Relaxed point defects in Sc2Rh3Al9 (C2/c)

Each is one defect in a periodic cell, named by the atoms that it adds and removes. Nearby atoms may have rearranged, and its site needn't be the most stable one. Unless it was free, the lattice is the bulk crystal's, which may come from another functional.

One Sc vacancy (Al54Rh18Sc11), relaxed in r2SCAN:
83
Lattice="4.2689 0 -9.2566 -4.3525 0 -18.5213 -10.714 11.1188 9.2526" pbc="T T T"
Al -3.299 3.067 -23.704
Rh -1.112 1.801 -23.114
Al -1.93 2.328 -20.849
Al -7.568 8.048 -19.21
Al -3.28 0.621 -19.125
Al -5.419 4.336 -19.05
Al 1.009 0.613 -19.005
Rh -1.102 1.865 -18.556
Rh -9.695 9.316 -18.564
Rh -7.572 5.558 -18.521
Al -3.248 3.041 -17.929
Al -0.522 1.444 -16.177
Al -5.387 2.556 -16.217
Al -4.035 5.044 -16.226
Al -6.786 5.067 -16.19
Sc -7.569 7.988 -16.213
Al -10.376 8.889 -16.226
Al -3.228 3.017 -14.632
Al -9.701 6.784 -14.593
Al -5.402 6.798 -14.607
Al -11.816 10.559 -14.64
Rh -7.594 5.624 -13.906
Rh -1.123 1.936 -13.837
Rh -9.712 9.225 -13.847
Al 1.029 0.621 -13.362
Al -5.392 4.333 -13.386
Al -3.251 0.608 -13.322
Al -7.557 8.013 -13.179
Al -1.126 0.979 -11.556
Sc -3.301 3.057 -11.599
Al -7.552 4.716 -11.583
Sc -9.741 6.799 -11.587
Sc -5.369 6.794 -11.578
Sc -11.816 10.531 -11.578
Al -8.942 9.743 -11.542
Al -1.105 4.303 -9.966
Al -7.547 8.016 -9.966
Al 1.037 0.615 -9.935
Al -5.394 4.337 -9.944
Rh -3.287 5.496 -9.262
Rh -7.501 5.629 -9.259
Rh -9.736 9.19 -9.251
Rh -1.067 1.917 -9.243
Al -9.685 6.796 -8.556
Al -5.394 6.8 -8.571
Al -3.256 3.108 -8.544
Al -11.917 10.505 -8.531
Al -1.892 1.388 -6.962
Al -3.226 6.438 -6.95
Sc 0.983 0.602 -6.942
Sc -1.062 4.323 -6.949
Sc -5.41 4.377 -6.942
Sc -7.504 8.033 -6.948
Al -9.738 10.147 -6.945
Al -3.242 3.105 -5.348
Al -7.547 10.493 -5.32
Al -5.389 6.793 -5.18
Al -11.872 10.478 -5.217
Rh -1.094 1.856 -4.638
Rh -3.199 5.496 -4.634
Rh -7.526 5.558 -4.64
Rh -9.647 9.19 -4.634
Al -1.091 4.335 -3.954
Al -7.539 8.042 -3.951
Al 1.059 0.599 -3.934
Al -5.39 4.321 -3.927
Al -0.302 2.321 -2.311
Sc -3.196 3.083 -2.319
Al -6.767 6.02 -2.298
Al -3.993 6.024 -2.336
Al -5.375 8.413 -2.34
Al -10.433 9.725 -2.339
Sc -7.543 10.512 -2.293
Al -7.53 8.06 -0.533
Rh -1.146 1.807 -0.055
Rh -9.667 9.269 0.003
Al -5.362 6.781 0.537
Al -11.818 10.479 0.552
Al -3.228 3.077 0.691
Al -7.481 10.569 0.746
Al -8.844 8.829 2.328
Rh -9.696 9.338 4.608
Al -7.509 8.058 5.142

One Rh vacancy (Al54Rh17Sc12), relaxed in r2SCAN:
83
Lattice="4.2689 0 -9.2566 -4.3525 0 -18.5213 -10.714 11.1188 9.2526" pbc="T T T"
Al -3.294 3.071 -23.656
Rh -1.104 1.79 -23.141
Al -1.785 2.246 -20.763
Al -3.28 0.572 -19.256
Al -7.574 8.025 -19.203
Al 0.957 0.668 -19.056
Al -5.422 4.332 -19.045
Rh -7.566 5.555 -18.52
Rh -9.686 9.332 -18.522
Al -3.217 3.038 -17.983
Al -0.475 1.461 -16.276
Sc -3.295 0.58 -16.186
Al -5.432 2.708 -16.202
Al -6.801 5.09 -16.183
Al -4.048 5.097 -16.224
Sc -7.599 8.003 -16.201
Al -10.484 8.794 -16.228
Al -3.255 3.073 -14.589
Al -9.696 6.784 -14.569
Al -5.407 6.811 -14.599
Al -11.871 10.516 -14.601
Rh -1.155 1.917 -13.898
Rh -7.587 5.619 -13.88
Rh -3.264 5.551 -13.888
Rh -9.71 9.274 -13.898
Al 1.034 0.635 -13.383
Al -5.396 4.328 -13.346
Al -3.274 0.633 -13.193
Al -7.567 8.014 -13.187
Al -1.097 0.998 -11.58
Sc -3.234 3.127 -11.596
Al -7.538 4.688 -11.565
Sc -9.736 6.801 -11.575
Sc -5.375 6.822 -11.585
Al -8.926 9.728 -11.562
Sc -11.817 10.43 -11.607
Al -5.367 4.33 -9.964
Al -1.087 4.318 -9.965
Al -7.555 8.006 -9.961
Al 1.051 0.635 -9.931
Rh -1.091 1.93 -9.265
Rh -3.288 5.493 -9.264
Rh -7.484 5.6 -9.252
Rh -9.758 9.225 -9.277
Al -9.688 6.819 -8.569
Al -5.4 6.801 -8.583
Al -11.876 10.495 -8.565
Al -3.248 3.134 -8.526
Al -1.879 1.392 -6.974
Sc -7.507 8.024 -6.954
Al -9.705 10.137 -6.964
Sc 1.017 0.62 -6.939
Sc -1.036 4.328 -6.931
Sc -5.425 4.396 -6.923
Al -3.237 6.422 -6.946
Al -3.248 3.099 -5.348
Al -7.531 10.492 -5.334
Al -5.397 6.791 -5.155
Al -11.847 10.497 -5.184
Rh -1.088 1.853 -4.63
Rh -3.194 5.487 -4.637
Rh -9.656 9.206 -4.65
Al -7.546 8.041 -3.961
Al 1.071 0.607 -3.913
Al -5.372 4.31 -3.928
Al -1.091 4.333 -3.931
Al -0.297 2.314 -2.287
Sc -3.194 3.086 -2.322
Al -6.759 6.031 -2.301
Al -3.981 6.02 -2.34
Al -5.385 8.403 -2.319
Al -10.442 9.736 -2.346
Sc -7.585 10.497 -2.334
Al -7.53 8.047 -0.538
Rh -1.085 1.776 0.005
Rh -9.677 9.27 -0.01
Al -5.361 6.778 0.53
Al -11.821 10.493 0.516
Al -3.227 3.071 0.67
Al -7.534 10.507 0.7
Al -8.909 8.805 2.332
Rh -9.696 9.338 4.629
Al -7.494 8.034 5.147

One Al vacancy (Al53Rh18Sc12), relaxed in r2SCAN:
83
Lattice="4.2689 0 -9.2566 -4.3525 0 -18.5213 -10.714 11.1188 9.2526" pbc="T T T"
Al -3.262 3.065 -23.707
Rh -1.093 1.787 -23.187
Al -3.227 0.651 -19.301
Al -7.583 8.051 -19.189
Al -5.433 4.337 -19.121
Al 1.011 0.631 -19.022
Rh -1.126 1.859 -18.471
Rh -9.69 9.341 -18.524
Al -3.258 3.066 -17.967
Sc -3.236 0.609 -16.221
Al -0.365 1.391 -16.184
Al -5.409 2.704 -16.203
Al -6.791 5.088 -16.199
Al -4.049 5.083 -16.214
Sc -7.593 8.029 -16.196
Al -10.473 8.803 -16.229
Al -3.262 3.076 -14.557
Al -9.702 6.775 -14.588
Al -5.409 6.788 -14.583
Al -11.851 10.527 -14.596
Rh -1.135 1.919 -13.883
Rh -7.601 5.606 -13.907
Rh -3.269 5.559 -13.889
Rh -9.693 9.246 -13.891
Al 1.062 0.636 -13.339
Al -3.268 0.622 -13.221
Al -5.415 4.287 -13.238
Al -7.547 7.996 -13.176
Al -1.109 0.986 -11.573
Sc -3.334 3.013 -11.565
Al -7.557 5.028 -11.575
Sc -5.3 6.819 -11.565
Sc -9.808 6.853 -11.59
Al -8.92 9.737 -11.559
Sc -11.777 10.533 -11.581
Al 1.07 0.629 -9.958
Al -5.42 4.276 -10.026
Al -7.539 8 -9.979
Al -1.124 4.311 -9.95
Rh -1.051 1.92 -9.263
Rh -3.299 5.495 -9.266
Rh -9.723 9.188 -9.273
Rh -7.513 5.613 -9.245
Al -3.255 3.111 -8.559
Al -9.699 6.803 -8.564
Al -5.403 6.774 -8.58
Al -11.85 10.496 -8.591
Al -1.858 1.382 -6.977
Sc -5.428 4.33 -6.962
Sc -7.506 8.029 -6.958
Al -9.681 10.119 -6.954
Sc 1.024 0.61 -6.936
Sc -1.05 4.316 -6.935
Al -3.242 6.399 -6.947
Al -3.232 3.108 -5.342
Al -7.51 10.498 -5.315
Al -5.395 6.776 -5.176
Al -11.828 10.485 -5.159
Rh -1.064 1.867 -4.646
Rh -3.196 5.49 -4.623
Rh -9.634 9.196 -4.635
Al -7.521 8.034 -3.965
Al -5.407 4.309 -3.941
Al -1.084 4.329 -3.904
Al 1.123 0.651 -3.848
Al -0.583 2.153 -2.304
Sc -3.28 3.131 -2.321
Al -6.755 6.017 -2.299
Al -4.019 6.035 -2.339
Al -5.36 8.413 -2.321
Al -10.427 9.727 -2.343
Sc -7.532 10.429 -2.316
Al -7.514 8.04 -0.522
Rh -1.1 1.795 0.004
Rh -3.223 5.557 -0.008
Rh -9.657 9.263 -0.009
Al -5.359 6.775 0.548
Al -11.796 10.483 0.523
Al -3.219 3.08 0.679
Al -7.505 10.525 0.695
Al -8.89 8.8 2.33
Rh -9.684 9.341 4.621
Al -7.505 8.053 5.128
